Relaxed surfaces of FeSiP3O11 (R-3c)

Miller indices refer to the conventional cell with roughly a = 8.3 Å, c = 39.1 Å. A slab's termination, or an adsorbate's site, needn't be the most stable one. Unless it was free, the lattice is the bulk crystal's, which may come from another functional.

A (01-12) slab (8 Fe, 88 O, 24 P and 8 Si atoms), relaxed in r2SCAN+U with the first 62 atoms held:
128
Lattice="8.3257 0 0 0 13.9321 0 0 0 29.0441" pbc="T T F"
O 8.052 5.262 11.383
O 4.436 12.228 11.383
O 3.143 4.605 11.486
O 1.02 11.571 11.486
O 1.498 2.075 11.568
O 2.665 9.042 11.568
Si 0 1.478 11.682
Si 4.163 8.445 11.682
P 2.935 1.619 12.036
P 1.228 8.585 12.036
O 2.85 0.318 12.773
O 1.313 7.284 12.773
P 2.941 4.323 13.026
P 1.221 11.289 13.026
O 5.667 0.204 13.084
O 3.288 2.762 13.1
O 6.822 7.17 13.084
O 0.875 9.728 13.1
O 7.848 1.466 13.226
O 4.641 8.432 13.226
Fe 0 5.817 13.277
Fe 4.163 12.783 13.277
O 1.51 4.523 13.393
O 2.653 11.489 13.393
O 7.089 4.36 13.837
O 3.972 5.059 13.826
O 5.399 11.326 13.837
O 0.191 12.025 13.826
P 6.612 0.889 14.022
P 5.876 7.855 14.022
O 5.912 2.239 14.522
O 6.577 9.205 14.522
P 6.612 3.589 15.022
P 5.876 10.555 15.022
O 7.089 0.119 15.207
O 0.191 6.385 15.218
O 5.399 7.085 15.207
O 3.972 13.351 15.218
O 2.653 6.921 15.651
O 1.51 13.887 15.651
O 7.848 3.012 15.818
Fe 4.163 5.627 15.767
O 4.641 9.978 15.818
Fe 0 12.593 15.767
O 3.288 1.717 15.944
O 0.875 8.683 15.944
P 2.941 0.156 16.018
O 5.667 4.275 15.96
P 1.221 7.122 16.018
O 6.822 11.241 15.96
O 2.85 4.16 16.271
O 1.313 11.126 16.271
P 2.935 2.859 17.008
P 1.228 9.825 17.008
Si 0 3 17.362
Si 4.163 9.966 17.362
O 1.498 2.403 17.476
O 2.665 9.369 17.476
O 1.02 6.84 17.558
O 3.143 13.806 17.558
O 4.436 6.182 17.661
O 8.052 13.149 17.661
O 2.961 6.642 6.816
O 1.201 13.608 6.816
O 1.457 4.97 7.617
O 2.706 11.936 7.617
P 2.301 6.124 8.068
P 1.862 13.09 8.068
O 8.166 1.742 8.572
O 4.322 8.709 8.572
O 2.666 0.237 8.85
O 1.497 7.203 8.85
O 5.664 2.325 8.86
O 6.824 9.291 8.86
O 3.43 5.575 9.074
O 0.733 12.541 9.074
Fe 4.326 1.022 9.211
O 7.415 4.104 9.197
Fe 8.163 7.988 9.211
O 5.073 11.07 9.197
P 7.138 2.507 9.259
P 5.351 9.473 9.259
O 7.01 6.529 9.458
O 5.479 13.495 9.458
P 7.068 5.229 10.24
P 5.421 12.195 10.24
Si 4.081 5.52 10.531
Si 0.081 12.486 10.531
O 5.589 4.883 10.644
O 6.899 11.849 10.644
O 3.91 1.747 10.909
O 7.22 2.33 10.857
O 0.253 8.713 10.909
O 5.268 9.297 10.857
O 4.149 6.956 11.174
O 0.014 13.922 11.174
O 8.238 4.526 17.744
O 4.25 11.492 17.744
O 7.169 2.202 18.164
O 3.871 2.721 18.152
O 5.32 9.168 18.164
O 0.292 9.687 18.152
Si 8.314 5.928 18.461
O 6.834 6.645 18.466
Si 4.175 12.894 18.461
O 5.654 13.611 18.466
P 5.345 6.253 18.862
P 7.143 13.219 18.862
P 7.172 2.057 19.727
P 5.316 9.023 19.727
O 7.589 0.53 19.836
O 5.368 5.073 19.769
O 4.899 7.496 19.836
O 7.121 12.039 19.769
Fe 4.179 3.482 19.981
O 0.465 5.554 19.967
Fe 8.309 10.448 19.981
O 3.698 12.52 19.967
O 0.048 2.925 20.166
O 4.115 9.892 20.166
O 5.863 2.331 20.349
O 6.625 9.297 20.349
O 2.31 3.921 20.362
O 1.853 10.887 20.362
P 0.921 4.263 20.83
P 3.241 11.229 20.83
O 0.54 4.397 22.218
O 3.623 11.363 22.218

A (11-20) slab (12 Fe, 132 O, 36 P and 12 Si atoms), relaxed in r2SCAN+U:
192
Lattice="13.9321 0 0 -4.9753 13.535 0 0 0 27.7834" pbc="T T F"
O 1.912 8.819 6.698
O 0.315 1.823 6.989
O 4.396 4.761 7.045
O 2.309 3.356 7.334
O -1.876 11.137 7.307
P 0.96 2.738 7.913
P 3.688 3.876 7.953
P 2.046 8.55 8.111
O 0.13 3.936 8.434
O 7.181 7.368 8.366
O 4.411 2.63 8.5
O 2.192 7.03 8.506
O 6.256 12.997 8.459
O -2.16 8.478 8.629
P -2.198 11.573 8.649
O 0.359 8.709 8.743
P -0.856 7.82 8.756
O 1.54 11.699 8.751
O -2.611 13.084 8.781
O -0.717 6.375 8.935
O 2.847 9.373 9.082
O 1.494 2.029 9.255
O 3.153 4.651 9.27
O 4.663 6.869 9.312
Fe 3.423 11.311 9.367
O 8.804 13.499 9.399
Si 3.224 6.247 9.49
O -3.196 10.772 9.515
O 5.333 0.235 9.635
Si 1.326 0.466 9.618
Si 6.172 7.364 9.562
O -0.859 11.563 9.623
P 0.52 12.296 9.646
Si 7.291 12.986 9.622
Fe -1.123 4.428 9.712
O 3.704 13.269 9.778
Fe 5.629 2.193 9.854
O 9.627 7.135 9.86
O 6.266 4.071 9.974
Fe 10.269 8.983 9.985
O 12.193 2.646 10.076
O 7.526 11.464 10.235
O 6 8.852 10.258
O 8.589 4.86 10.444
O 11.065 5.138 10.438
O 9.867 1.896 10.503
P 8.643 0.892 10.701
O 7.402 1.733 10.686
P 9.783 5.876 10.659
O 6.7 6.419 10.841
O 4.637 10.856 10.847
P 7.043 4.912 10.944
O 11.76 0.336 10.972
O 2.638 6.506 11.017
P 11.376 1.832 11.052
O 8.794 9.499 11.058
O 1.82 0.347 11.194
O -0.051 4.866 11.214
O 1.005 11.885 11.193
O 4.47 2.16 11.364
O -2.391 8.548 11.438
P 5.387 9.685 11.4
P 8.026 10.735 11.489
O -0.324 9.831 11.702
O 8.929 0.379 12.18
O 9.583 6.268 12.18
O 6.684 10.23 12.188
P 0.838 10.744 12.238
O 6.97 4.494 12.389
O 4.654 8.818 12.385
P -1.749 9.53 12.386
O 8.734 11.652 12.44
O 11.402 2.323 12.478
O 4.233 5.275 12.499
P 2.955 6.056 12.474
O 2.051 9.956 12.496
P 1.473 0.876 12.615
O 0.185 1.641 12.578
P 0.239 5.062 12.669
O -2.458 10.797 12.664
P 4.182 1.885 12.799
O 1.806 4.988 12.842
O 2.611 1.961 12.968
O -0.093 6.565 13.042
O 4.48 0.375 13.155
O 2.765 7.2 13.416
O 0.242 11.422 13.508
O -0.438 4.155 13.634
O -3.345 13.317 13.621
Si 8.355 0.476 13.668
Si 9.903 6.186 13.739
O -1.312 8.804 13.701
O 4.886 2.763 13.778
Fe 5.572 4.696 13.836
Fe 3.355 9.03 13.85
O 1.974 13.279 13.753
Fe 12.808 2.262 13.933
Fe -3.882 11.463 13.948
O 11.428 6.511 14.031
O 9.364 9.531 14.005
Si 0.449 12.953 14.044
O 8.142 2.037 14.082
Si -1.099 7.243 14.115
O 4.04 10.922 14.149
O 6.109 6.549 14.163
O 9.696 4.654 14.275
O 12.219 0.432 14.367
O 8.959 7.142 14.629
O 4.386 13.332 14.742
O 7.09 8.728 14.816
O 6.284 11.755 14.941
P 8.66 8.653 14.984
O 6.996 4.03 15.119
P 4.718 11.829 15.115
P 5.951 7.643 15.169
O 4.664 8.408 15.206
O 11.504 3.189 15.287
O 4.256 4.884 15.343
O 1.949 9.09 15.305
O 8.711 12.043 15.284
P 7.433 12.823 15.31
O 0.176 2.05 15.398
P 7.705 2.762 15.398
O -2.484 11.261 15.395
P 10.291 3.976 15.545
O 2.206 3.462 15.595
O -0.525 7.147 15.603
O 0.13 13.035 15.604
O 9.13 3.064 16.081
O 7.063 1.78 16.345
P 3.548 3.968 16.295
P 0.908 2.918 16.384
O 8.949 8.928 16.419
O 10.458 5.118 16.591
O 6.298 7.114 16.589
O 4.427 11.634 16.569
O 4.316 2.732 16.726
P 1.922 8.6 16.732
O 2.306 7.103 16.812
P -2.411 11.68 16.84
O 7.117 13.273 16.767
O 0.159 4.088 16.936
O -2.754 13.187 16.943
P -0.81 7.659 17.082
O -2.052 8.5 17.097
P 0.329 12.643 17.125
O 0.414 8.663 17.28
O -0.864 11.627 17.34
O 1.611 11.905 17.346
O 1.522 2.084 17.525
O 3.048 4.696 17.549
O 2.739 9.413 17.707
Fe 5.791 2.215 17.798
O -3.187 10.839 17.81
O 5.148 0.368 17.923
Fe 10.108 8.961 17.93
O -0.775 6.502 18.005
P 9.973 5.528 18.138
O 9.812 7.003 18.148
Fe 3.356 11.195 18.071
Si 1.694 0.596 18.221
O 8.595 4.795 18.16
Si 2.813 6.218 18.162
Si 5.805 7.234 18.165
O 6.258 4.005 18.268
Si 7.703 13.015 18.294
Fe -1.056 4.544 18.416
O 4.325 6.731 18.384
O 0.184 0.101 18.472
O 5.972 8.797 18.529
O 7.631 11.418 18.513
O 12.301 2.606 18.702
O 3.762 13.143 18.848
P 8.597 1.052 19.028
O 9.813 1.941 19.04
O 10.993 4.931 19.032
O 6.842 6.317 19.003
P 7.256 4.806 19.134
O 7.294 1.71 19.154
O 11.645 0.263 19.278
O 1.777 6.229 19.324
O 8.889 9.398 19.283
O 4.608 10.703 19.349
O 2.703 0.6 19.417
P 11.499 1.782 19.672
P 8.167 10.644 19.83
P 5.438 9.506 19.871
O 6.787 10.123 20.45
O 7.578 4.37 20.476
O 8.874 11.529 20.739
O 4.793 8.59 20.794
O 11.365 2.051 21.085

A (10-14) slab (8 Fe, 88 O, 24 P and 8 Si atoms), relaxed in r2SCAN+U with the first 44 atoms held:
128
Lattice="8.3257 0 0 0 16.2302 0 0 0 25.7585" pbc="T T F"
O 7.848 4.712 10.789
O 0.478 12.827 10.789
O 2.85 0.686 11.355
O 5.476 8.801 11.355
O 5.667 0.882 11.622
P 6.612 2.042 11.568
P 2.935 5.619 11.573
O 2.659 8.997 11.622
P 1.714 10.157 11.568
P 5.391 13.735 11.573
Si 0 5.993 11.651
Si 0 14.108 11.651
O 3.288 4.102 11.939
O 5.037 12.217 11.939
O 1.498 5.758 12.212
O 6.828 13.873 12.212
O 3.89 6.526 12.275
O 4.436 14.641 12.275
Fe 4.163 0.296 12.856
O 7.089 2.605 12.865
O 7.306 6.249 12.879
Fe 4.163 8.411 12.856
O 1.236 10.72 12.865
O 1.02 14.364 12.879
O 1.51 2.885 13.246
O 6.816 11 13.246
P 2.941 3.302 13.282
P 5.384 11.417 13.282
O 3.972 2.229 13.454
O 4.354 10.344 13.454
O 0.191 0.336 13.792
O 8.135 8.451 13.792
P 7.104 7.377 13.964
O 5.672 7.794 14
P 1.221 15.493 13.964
O 2.653 15.909 14
Fe 0 2.268 14.39
O 3.143 4.431 14.367
O 2.926 8.075 14.381
Fe 0 10.383 14.39
O 5.183 12.546 14.367
O 5.399 16.19 14.381
O 8.052 4.154 14.971
O 0.273 12.269 14.971
O 6.958 0.346 6.034
O 1.632 8.818 6.044
O 5.277 10.117 6.84
P 6.306 0.11 7.301
P 2.18 8.552 7.357
O 5.277 1.543 7.53
O 2.94 7.181 7.465
O 5.448 15.133 7.563
O 4.219 3.984 7.846
P 4.391 10.618 7.873
O 3.022 9.768 7.99
O 4.114 12.125 7.977
P 4.847 2.741 8.362
O 1.095 8.378 8.519
O 7.291 0.303 8.551
Fe 3.978 6.169 8.614
O 1.052 11.801 8.563
Fe 4.217 13.943 8.654
O 6.375 3.305 8.882
O 3.635 15.879 9.124
O 4.656 7.822 9.193
O 6.903 8.824 9.245
O 1.52 0.986 9.289
O 4.94 10.302 9.404
O 3.851 2.142 9.485
Si 0.017 0.483 9.746
Si 0.088 8.541 9.734
O 2.595 13.564 9.681
O 5.672 5.557 9.79
P 1.623 12.386 9.764
P 2.994 0.757 9.855
P 5.467 8.896 9.857
P 6.443 4.346 10.105
O 2.82 5.663 10.072
O 5.508 13.815 10.081
O 7.784 1.794 10.593
O 0.048 7.191 10.614
O 0.454 9.76 10.731
O 2.392 11.308 10.717
O 0.043 15.435 10.703
O 5.782 3.363 11.119
O 2.726 12.925 15.018
O 5.624 4.794 15.109
O 7.418 6.54 15.275
O 0.944 14.671 15.303
O 6.856 1.702 15.58
P 2.521 8.758 15.638
O 1.531 9.888 15.552
P 1.319 13.159 15.612
P 5.85 0.574 15.668
Si 4.096 4.715 15.679
P 7.065 5.045 15.68
Si 4.228 12.772 15.679
O 1.81 1.835 16.203
O 7.207 10.419 16.205
O 3.857 9.22 16.274
O 4.554 1.012 16.438
O 4.573 14.184 16.368
O 3.758 6.064 16.459
O 1.92 7.674 16.622
O 6.481 15.702 16.578
O 3.922 3.481 16.682
O 4.284 11.653 16.805
Si 3.357 1.997 16.853
O 1.293 12.96 17.107
O 7.056 4.98 17.173
Fe 7.937 12.01 17.292
O 6.689 13.365 17.353
P 5.721 14.546 17.428
O 7.554 8.18 17.528
Si 4.212 10.194 17.527
P 2.839 6.762 17.584
P 7.145 9.573 17.585
P 1.215 1.494 17.791
O 0.62 0.175 17.882
Fe 0.383 4.616 18.129
O 1.928 5.697 18.138
O 5.657 9.783 18.083
O 0.45 2.719 18.238
O 2.744 1.643 18.323
O 3.636 7.588 18.496
O 7.939 10.582 18.481
O 3.041 10.252 18.658
O 5.223 15.006 18.706

A (11-26) slab (12 Fe, 132 O, 36 P and 12 Si atoms, net moment 0.3 μB), relaxed in r2SCAN+U with the first 80 atoms held:
192
Lattice="14.4205 0 0 4.8068 15.502 0 0 0 27.2666" pbc="T T F"
O 16.268 12.799 11.546
O 8.473 4.295 11.647
P 2.688 4.631 11.615
P 6.93 4.628 11.62
O 8.189 7.773 11.692
O 15.37 9.263 11.651
O 13.391 4.901 11.777
O 6.563 13.346 11.901
O 10.261 15.422 11.854
O 13.046 8.365 11.978
O 11.067 4.004 12.104
O 3.828 5.493 12.063
P 5.087 8.638 12.135
P 9.329 8.635 12.14
O 3.544 8.972 12.108
O 10.17 0.467 12.209
O 0.313 0.964 12.511
P 14.424 8.374 12.55
O 1.585 4.384 12.589
O 5.695 10.039 12.615
O 8.725 10.039 12.615
Si 9.614 4.187 12.787
O 15.068 7.051 12.828
Si 12.017 11.938 12.787
O 13.471 11.241 12.911
O 6.433 4.89 13.009
O 17.803 14.699 12.989
O 3.989 11.842 13.05
P 4.811 0.228 13.17
O 5.363 7.604 13.174
O 8.837 12.436 13.331
O 4.807 1.818 13.353
O 10.876 10.95 13.368
O 8.239 15.208 13.404
Fe 14.42 5.228 13.45
O 9.926 8.088 13.496
Fe 16.824 12.979 13.45
O 9.614 5.515 13.633
O 12.017 13.266 13.633
P 14.701 15.466 13.586
P 18.943 15.469 13.58
P 5.091 11.064 13.686
P 9.333 11.067 13.681
O 9.301 2.943 13.771
Fe 4.807 5.802 13.816
Fe 7.21 13.553 13.816
O 8.351 0.08 13.899
O 14.42 9.212 13.914
O 15.795 11.324 13.863
O 15.198 14.097 13.935
O 13.864 3.427 14.093
P 14.417 10.803 14.096
O 5.625 14.691 14.216
O 12.794 6.14 14.258
O 6.232 11.834 14.278
O 4.159 3.98 14.439
O 10.564 15.291 14.356
Si 9.614 6.844 14.479
Si 12.017 14.595 14.479
O 10.502 0.992 14.651
O 13.532 0.992 14.651
P 4.803 2.657 14.717
O 3.221 6.646 14.677
O 4.494 10.067 14.755
P 9.898 2.396 15.126
P 14.14 2.392 15.132
O 9.058 10.563 15.058
O 1.263 2.059 15.159
O 15.399 5.538 15.204
O 8.16 7.027 15.162
O 6.181 2.666 15.288
O 13.773 11.111 15.413
O 17.472 13.186 15.365
O 5.836 6.129 15.49
O 3.857 1.768 15.616
O 11.038 3.257 15.574
P 12.297 6.403 15.646
O 10.754 6.736 15.619
P 2.119 6.399 15.652
O 7.766 13.733 15.72
O 4.722 5.607 6.266
O 14.193 8.426 6.805
O 16.767 10.641 7.439
P 4.488 6.224 7.55
O 4.849 14.305 7.632
O 3.015 6.213 8.033
P 14.232 8.345 8.246
O 12.775 1.991 8.315
O 5.432 6.897 8.449
O 2.81 2.942 8.613
P 16.146 10.675 8.74
O 15.005 7.049 8.812
O 12.893 8.288 9.022
O 14.938 9.633 8.972
O 15.553 12.077 9.228
Si 4.754 13.986 9.232
Si 2.041 6.542 9.32
O 5.661 1.376 9.485
O 6 13.022 9.509
O 10.967 14.068 9.537
P 12.105 2.274 9.572
O 17.78 13.164 9.56
O 15.699 14.518 9.719
O 10.663 1.837 9.795
O 12.063 3.914 9.83
P 6.822 2.212 9.941
P 2.587 2.304 9.902
O 17.07 10.344 9.984
Fe 6.901 7.405 10.094
O 2.654 7.78 10.093
P 16.331 13.205 10.109
P 12.163 13.377 10.136
O 8.311 13.765 10.12
Fe 9.445 15.233 10.097
O 4.771 15.301 10.147
O 3.127 0.927 10.231
O 1.053 2.253 10.334
O 2.005 5.281 10.313
Fe 9.641 0.326 10.402
O 8.046 1.472 10.434
O 6.698 5.546 10.477
Fe 11.942 7.883 10.534
O 7.585 11.4 10.548
P 7.18 12.821 10.595
O 5.497 8.497 10.708
O 11.415 6.098 10.762
O 13.218 14.256 10.786
Si 14.413 1.185 10.926
O 12.919 1.849 10.869
Si 16.859 9.086 10.972
O 3.219 3.254 11.098
P 12.052 4.754 11.137
O 10.43 8.859 11.127
O 6.336 3.2 11.16
O 11.728 12.261 11.215
O 12.272 14.163 16.007
O 8.801 2.191 16.141
P 7.18 6.271 16.131
O 15.954 7.805 16.089
O 12.938 7.864 16.087
Si 2.384 1.942 16.32
Si 4.768 9.809 16.349
O 6.257 9.154 16.417
O 7.85 4.935 16.457
O 13.726 2.574 16.551
O 10.731 12.236 16.65
P 16.875 13.802 16.644
Fe 7.256 3.169 16.744
O 11.091 9.457 16.733
O 16.675 15.264 16.672
O 12.565 5.542 16.813
O 3.643 8.789 16.898
P 12.484 9.08 16.928
Fe 9.434 10.877 16.896
O 2.729 5.827 16.983
O 15.971 10.166 16.97
O 15.568 13.038 16.993
P 7.498 13.327 17.132
O 2.063 0.671 17.239
O 2.348 3.281 17.185
Fe 12.273 3.616 17.175
O 4.714 11.157 17.181
Fe 14.581 11.528 17.177
P 16.523 8.781 17.299
P 11.768 13.24 17.264
O 7.184 7.114 17.432
O 5.977 13.438 17.432
O 8.543 9.231 17.456
O 7.984 11.94 17.509
P 7.116 8.755 17.707
O 12.985 12.383 17.674
O 13.477 9.602 17.85
O 17.847 13.374 17.838
Si 2.696 4.585 18.01
Si 4.765 12.513 18.018
O 6.095 3.217 18.135
O 8.18 14.324 18.144
O 11.235 14.113 18.311
P 2.846 0.279 18.594
O 16.25 8.17 18.591
O 3.985 1.218 18.778
O 4.083 4.513 18.783
O 13.476 4.036 18.882
O 6.443 9.018 18.965
O 15.89 4.807 19.096
P 5.48 3.993 19.339
O 5.007 12.106 19.589
O 1.89 0.169 19.726
P 14.493 4.692 19.717
O 6.326 5.151 19.765
O 5.292 3.148 20.571
O 14.333 5.235 21.045
